Relaxed structures from a DFT study of SiICH3 adsorbed on Si-terminated NbSi2(10-12)

They can include metastable forms and reference structures, such as a clean host or a free molecule. Learned potentials proposed many of the starting structures, and made any amorphous part.

A slab (CH3INb27Si61), relaxed in rev-vdW-DF2 with the first 45 atoms held:
93
Lattice="14.3393 0 0 -4.658 10.7008 0 0 0 25" pbc="T T F"
Si 10.837 1.617 6
Si 6.56 2.243 6.037
Si -0.275 5.184 6
Si 9.787 5.81 6.037
Si 2.952 8.751 6
Si -1.325 9.377 6.037
Si 13.782 0.504 6.487
Si 2.67 4.071 6.487
Si 5.897 7.638 6.487
Nb 8.364 0.541 6.881
Si 4.105 1.081 6.863
Nb 11.592 4.108 6.881
Si 7.332 4.648 6.863
Nb 0.479 7.674 6.881
Si 10.559 8.215 6.863
Nb 0.284 2.986 7.313
Nb 3.511 6.553 7.313
Nb 6.738 10.12 7.313
Nb 1.702 0.082 7.744
Nb 4.929 3.648 7.744
Nb 8.156 7.215 7.744
Si 9.119 3.031 7.763
Si -1.993 6.598 7.763
Si 1.234 10.165 7.763
Si 12.238 1.901 8.138
Si 1.126 5.468 8.138
Si 4.353 9.035 8.138
Si 6.803 2.023 8.588
Si 2.526 2.649 8.626
Si 10.03 5.59 8.588
Si 5.753 6.216 8.626
Si -1.082 9.157 8.588
Si 8.981 9.783 8.626
Si 9.748 0.911 9.076
Si -1.364 4.478 9.076
Si 1.863 8.045 9.076
Nb 4.331 0.947 9.47
Si 0.071 1.487 9.451
Nb 7.558 4.514 9.47
Si 3.298 5.054 9.451
Nb 10.785 8.081 9.47
Si 6.525 8.621 9.451
Nb 10.589 3.393 9.901
Nb -0.523 6.96 9.901
Nb 2.704 10.526 9.901
Nb 12.009 0.483 10.34
Si 5.08 3.425 10.323
Nb 0.891 4.055 10.306
Si 8.301 7.003 10.326
Nb 4.11 7.619 10.294
Si -2.79 10.56 10.318
Si 8.225 2.3 10.717
Si 11.469 5.857 10.698
Si 0.33 9.44 10.709
Si 12.834 3.054 11.162
Si 1.722 6.622 11.172
Si 9.214 9.553 11.16
Si 4.943 10.201 11.185
Si 2.728 2.428 11.251
Si 5.977 6.031 11.27
Si 5.701 1.334 11.711
Si 8.947 4.915 11.716
Si -2.153 8.445 11.702
Nb 0.308 1.366 12.038
Nb 3.544 4.943 12.034
Nb 6.744 8.53 12.039
Si 10.472 1.887 12.238
Si -0.657 5.451 12.194
Si 2.564 9.022 12.192
Nb 3.352 0.199 12.413
Nb 6.547 3.796 12.425
Nb 9.844 7.346 12.385
Nb 7.947 0.835 12.846
Si 1.16 3.783 12.942
Nb 11.212 4.452 12.888
Si 4.349 7.331 12.929
Nb 0.079 8.003 12.86
Si 12.312 0.232 12.981
Si 4.189 2.626 13.214
Si -3.718 9.771 13.167
Si 7.451 6.237 13.307
Si 8.828 3.173 13.523
Si 12.855 2.607 13.553
Si 1.687 6.144 13.571
Si -2.162 6.864 13.608
Si 4.848 9.65 13.586
Si 1.022 10.41 13.592
Si 8.298 8.435 14.113
I 10.009 4.198 15.592
C 8.099 8.743 15.966
H 7.651 9.731 16.148
H 7.441 7.974 16.396
H 9.076 8.693 16.468

A slab (CH3INb27Si61), relaxed in rev-vdW-DF2 with the first 45 atoms held:
93
Lattice="14.3393 0 0 -4.658 10.7008 0 0 0 25" pbc="T T F"
Si 10.837 1.617 6
Si 6.56 2.243 6.037
Si -0.275 5.184 6
Si 9.787 5.81 6.037
Si 2.952 8.751 6
Si -1.325 9.377 6.037
Si 13.782 0.504 6.487
Si 2.67 4.071 6.487
Si 5.897 7.638 6.487
Nb 8.364 0.541 6.881
Si 4.105 1.081 6.863
Nb 11.592 4.108 6.881
Si 7.332 4.648 6.863
Nb 0.479 7.674 6.881
Si 10.559 8.215 6.863
Nb 0.284 2.986 7.313
Nb 3.511 6.553 7.313
Nb 6.738 10.12 7.313
Nb 1.702 0.082 7.744
Nb 4.929 3.648 7.744
Nb 8.156 7.215 7.744
Si 9.119 3.031 7.763
Si -1.993 6.598 7.763
Si 1.234 10.165 7.763
Si 12.238 1.901 8.138
Si 1.126 5.468 8.138
Si 4.353 9.035 8.138
Si 6.803 2.023 8.588
Si 2.526 2.649 8.626
Si 10.03 5.59 8.588
Si 5.753 6.216 8.626
Si -1.082 9.157 8.588
Si 8.981 9.783 8.626
Si 9.748 0.911 9.076
Si -1.364 4.478 9.076
Si 1.863 8.045 9.076
Nb 4.331 0.947 9.47
Si 0.071 1.487 9.451
Nb 7.558 4.514 9.47
Si 3.298 5.054 9.451
Nb 10.785 8.081 9.47
Si 6.525 8.621 9.451
Nb 10.589 3.393 9.901
Nb -0.523 6.96 9.901
Nb 2.704 10.526 9.901
Nb 12.002 0.493 10.303
Si 5.094 3.419 10.32
Nb 0.893 4.062 10.311
Si 8.311 6.99 10.321
Nb 4.124 7.62 10.307
Si -2.822 10.559 10.31
Si 8.215 2.313 10.71
Si 11.442 5.874 10.716
Si 0.336 9.427 10.738
Si 2.727 2.432 11.216
Si 12.835 3.062 11.183
Si 1.726 6.627 11.159
Si 9.181 9.569 11.23
Si 4.957 10.191 11.165
Si 5.959 5.996 11.251
Si 5.701 1.311 11.739
Si 8.926 4.9 11.718
Si -2.171 8.493 11.696
Nb 0.305 1.379 12.025
Nb 3.545 4.948 12.035
Nb 6.768 8.512 12.037
Si 10.466 1.887 12.205
Si -0.61 5.422 12.21
Si 2.579 9.015 12.193
Nb 3.334 0.23 12.43
Nb 6.58 3.767 12.415
Nb 9.798 7.358 12.421
Nb 7.984 0.89 12.849
Si 12.281 0.202 12.942
Nb 11.183 4.41 12.856
Si 4.399 7.37 12.942
Nb 0.095 7.998 12.898
Si 1.191 3.748 12.956
Si 4.17 2.667 13.186
Si 7.407 6.203 13.223
Si -3.725 9.79 13.231
Si 1.763 6.167 13.533
Si -2.236 6.757 13.456
Si 12.77 2.548 13.576
Si 8.92 3.284 13.599
Si 4.946 9.748 13.56
Si 1.144 10.411 13.662
Si 3.761 0.004 14.885
I -0.872 8.103 15.772
H 3.909 1.902 16.458
C 3.719 0.825 16.583
H 2.717 0.69 17.019
H 4.468 0.4 17.264

A slab (CH3INb27Si61), relaxed in rev-vdW-DF2 with the first 45 atoms held:
93
Lattice="14.3393 0 0 -4.658 10.7008 0 0 0 25" pbc="T T F"
Si 10.837 1.617 6
Si 6.56 2.243 6.037
Si -0.275 5.184 6
Si 9.787 5.81 6.037
Si 2.952 8.751 6
Si -1.325 9.377 6.037
Si 13.782 0.504 6.487
Si 2.67 4.071 6.487
Si 5.897 7.638 6.487
Nb 8.364 0.541 6.881
Si 4.105 1.081 6.863
Nb 11.592 4.108 6.881
Si 7.332 4.648 6.863
Nb 0.479 7.674 6.881
Si 10.559 8.215 6.863
Nb 0.284 2.986 7.313
Nb 3.511 6.553 7.313
Nb 6.738 10.12 7.313
Nb 1.702 0.082 7.744
Nb 4.929 3.648 7.744
Nb 8.156 7.215 7.744
Si 9.119 3.031 7.763
Si -1.993 6.598 7.763
Si 1.234 10.165 7.763
Si 12.238 1.901 8.138
Si 1.126 5.468 8.138
Si 4.353 9.035 8.138
Si 6.803 2.023 8.588
Si 2.526 2.649 8.626
Si 10.03 5.59 8.588
Si 5.753 6.216 8.626
Si -1.082 9.157 8.588
Si 8.981 9.783 8.626
Si 9.748 0.911 9.076
Si -1.364 4.478 9.076
Si 1.863 8.045 9.076
Nb 4.331 0.947 9.47
Si 0.071 1.487 9.451
Nb 7.558 4.514 9.47
Si 3.298 5.054 9.451
Nb 10.785 8.081 9.47
Si 6.525 8.621 9.451
Nb 10.589 3.393 9.901
Nb -0.523 6.96 9.901
Nb 2.704 10.526 9.901
Nb 12.002 0.495 10.304
Si 5.095 3.419 10.32
Nb 0.892 4.065 10.313
Si 8.308 6.988 10.318
Nb 4.123 7.618 10.305
Si -2.823 10.56 10.309
Si 8.214 2.314 10.706
Si 11.444 5.868 10.713
Si 0.333 9.429 10.735
Si 2.718 2.432 11.223
Si 12.836 3.062 11.186
Si 1.724 6.625 11.154
Si 9.181 9.569 11.219
Si 4.96 10.186 11.158
Si 5.957 5.994 11.252
Si 5.702 1.31 11.734
Si 8.925 4.898 11.713
Si -2.17 8.489 11.696
Nb 0.304 1.377 12.026
Nb 3.544 4.947 12.037
Nb 6.769 8.508 12.037
Si 10.468 1.882 12.205
Si -0.615 5.439 12.213
Si 2.577 9.011 12.173
Nb 3.333 0.216 12.426
Nb 6.578 3.764 12.414
Nb 9.787 7.361 12.415
Nb 7.988 0.887 12.839
Nb 11.18 4.404 12.847
Si 12.287 0.194 12.944
Si 4.394 7.378 12.94
Nb 0.099 8.009 12.91
Si 1.177 3.763 12.96
Si 4.175 2.662 13.183
Si 7.413 6.2 13.219
Si -3.753 9.795 13.232
Si 1.785 6.191 13.529
Si -2.272 6.742 13.463
Si 12.754 2.533 13.579
Si 8.919 3.284 13.593
Si 4.963 9.761 13.555
Si 1.191 10.41 13.67
Si -0.875 10.51 14.825
I -1.068 7.747 15.7
C 3.86 0.383 16.618
H 4.094 1.459 16.605
H 2.879 0.234 17.095
H -0.029 10.555 17.195

A slab (CH3INb27Si61), relaxed in rev-vdW-DF2 with the first 45 atoms held:
93
Lattice="14.3393 0 0 -4.658 10.7008 0 0 0 25" pbc="T T F"
Si 10.837 1.617 6
Si 6.56 2.243 6.037
Si -0.275 5.184 6
Si 9.787 5.81 6.037
Si 2.952 8.751 6
Si -1.325 9.377 6.037
Si 13.782 0.504 6.487
Si 2.67 4.071 6.487
Si 5.897 7.638 6.487
Nb 8.364 0.541 6.881
Si 4.105 1.081 6.863
Nb 11.592 4.108 6.881
Si 7.332 4.648 6.863
Nb 0.479 7.674 6.881
Si 10.559 8.215 6.863
Nb 0.284 2.986 7.313
Nb 3.511 6.553 7.313
Nb 6.738 10.12 7.313
Nb 1.702 0.082 7.744
Nb 4.929 3.648 7.744
Nb 8.156 7.215 7.744
Si 9.119 3.031 7.763
Si -1.993 6.598 7.763
Si 1.234 10.165 7.763
Si 12.238 1.901 8.138
Si 1.126 5.468 8.138
Si 4.353 9.035 8.138
Si 6.803 2.023 8.588
Si 2.526 2.649 8.626
Si 10.03 5.59 8.588
Si 5.753 6.216 8.626
Si -1.082 9.157 8.588
Si 8.981 9.783 8.626
Si 9.748 0.911 9.076
Si -1.364 4.478 9.076
Si 1.863 8.045 9.076
Nb 4.331 0.947 9.47
Si 0.071 1.487 9.451
Nb 7.558 4.514 9.47
Si 3.298 5.054 9.451
Nb 10.785 8.081 9.47
Si 6.525 8.621 9.451
Nb 10.589 3.393 9.901
Nb -0.523 6.96 9.901
Nb 2.704 10.526 9.901
Nb 12.006 0.487 10.301
Si 5.074 3.427 10.326
Nb 0.893 4.061 10.312
Si 8.321 7.006 10.315
Nb 4.128 7.62 10.309
Si -2.799 10.564 10.322
Si 8.231 2.304 10.711
Si 11.446 5.868 10.715
Si 0.335 9.437 10.711
Si 2.727 2.431 11.244
Si 12.836 3.07 11.183
Si 1.72 6.639 11.184
Si 9.186 9.57 11.25
Si 4.944 10.194 11.173
Si 5.975 5.985 11.281
Si 5.705 1.32 11.702
Si -2.176 8.47 11.711
Si 8.885 4.92 11.788
Nb 0.311 1.387 12.039
Nb 3.53 4.957 12.035
Nb 6.761 8.539 12.026
Si 10.502 1.872 12.179
Si -0.649 5.465 12.216
Si 2.569 9.021 12.206
Nb 3.36 0.211 12.413
Nb 6.583 3.729 12.438
Nb 9.82 7.346 12.402
Si 12.282 0.225 12.941
Nb 7.966 0.86 12.854
Nb 11.188 4.452 12.862
Si 4.395 7.362 12.943
Nb 0.08 8.025 12.868
Si 1.161 3.791 12.951
Si 4.185 2.639 13.219
Si -3.698 9.771 13.216
Si 7.399 6.359 13.288
Si 12.81 2.601 13.582
Si 8.942 3.183 13.575
Si 1.672 6.152 13.578
Si -2.192 6.861 13.594
Si 4.925 9.73 13.58
Si 1.041 10.424 13.607
Si 6.586 4.738 14.838
H 4.324 5.437 15.584
C 5.27 5.225 16.102
I 8.643 4.468 16.378
H 5.579 6.106 16.68
H 5.114 4.385 16.796

A slab (CH3INb27Si61), relaxed in rev-vdW-DF2 with the first 45 atoms held:
93
Lattice="14.3393 0 0 -4.658 10.7008 0 0 0 25" pbc="T T F"
Si 10.837 1.617 6
Si 6.56 2.243 6.037
Si -0.275 5.184 6
Si 9.787 5.81 6.037
Si 2.952 8.751 6
Si -1.325 9.377 6.037
Si 13.782 0.504 6.487
Si 2.67 4.071 6.487
Si 5.897 7.638 6.487
Nb 8.364 0.541 6.881
Si 4.105 1.081 6.863
Nb 11.592 4.108 6.881
Si 7.332 4.648 6.863
Nb 0.479 7.674 6.881
Si 10.559 8.215 6.863
Nb 0.284 2.986 7.313
Nb 3.511 6.553 7.313
Nb 6.738 10.12 7.313
Nb 1.702 0.082 7.744
Nb 4.929 3.648 7.744
Nb 8.156 7.215 7.744
Si 9.119 3.031 7.763
Si -1.993 6.598 7.763
Si 1.234 10.165 7.763
Si 12.238 1.901 8.138
Si 1.126 5.468 8.138
Si 4.353 9.035 8.138
Si 6.803 2.023 8.588
Si 2.526 2.649 8.626
Si 10.03 5.59 8.588
Si 5.753 6.216 8.626
Si -1.082 9.157 8.588
Si 8.981 9.783 8.626
Si 9.748 0.911 9.076
Si -1.364 4.478 9.076
Si 1.863 8.045 9.076
Nb 4.331 0.947 9.47
Si 0.071 1.487 9.451
Nb 7.558 4.514 9.47
Si 3.298 5.054 9.451
Nb 10.785 8.081 9.47
Si 6.525 8.621 9.451
Nb 10.589 3.393 9.901
Nb -0.523 6.96 9.901
Nb 2.704 10.526 9.901
Nb 12.004 0.483 10.307
Si 5.102 3.44 10.339
Nb 0.89 4.065 10.305
Si 8.302 7.007 10.318
Nb 4.119 7.629 10.311
Si -2.803 10.548 10.318
Si 8.217 2.29 10.731
Si 11.447 5.874 10.701
Si 0.327 9.444 10.716
Si 12.857 3.035 11.142
Si 2.703 2.415 11.182
Si 5.953 5.979 11.243
Si 1.722 6.631 11.174
Si 9.178 9.563 11.248
Si 4.952 10.192 11.179
Si 8.944 4.906 11.608
Si 5.705 1.345 11.679
Si -2.197 8.45 11.732
Nb 0.313 1.366 12.046
Nb 3.524 4.951 12.031
Nb 6.757 8.506 12.036
Si 10.52 1.872 12.207
Si -0.651 5.445 12.18
Si 2.615 8.994 12.204
Nb 3.34 0.21 12.401
Nb 9.794 7.316 12.44
Nb 6.585 3.768 12.505
Nb 11.224 4.463 12.831
Nb 7.944 0.925 12.926
Si 1.172 3.78 12.941
Nb 0.069 7.981 12.861
Si 12.304 0.204 12.961
Si 4.386 7.344 12.964
Si 4.055 2.671 13.176
Si -3.7 9.765 13.218
Si 7.48 6.262 13.253
Si 12.861 2.636 13.548
Si 8.988 3.327 13.482
Si 1 10.319 13.472
Si 1.667 6.132 13.575
Si -2.167 6.833 13.638
Si 4.925 9.752 13.577
Si 9.459 5.588 14.517
I 6.51 2.273 15.187
C 9.51 5.779 16.393
H 9.306 6.823 16.672
H 10.496 5.488 16.781
H 8.747 5.133 16.851
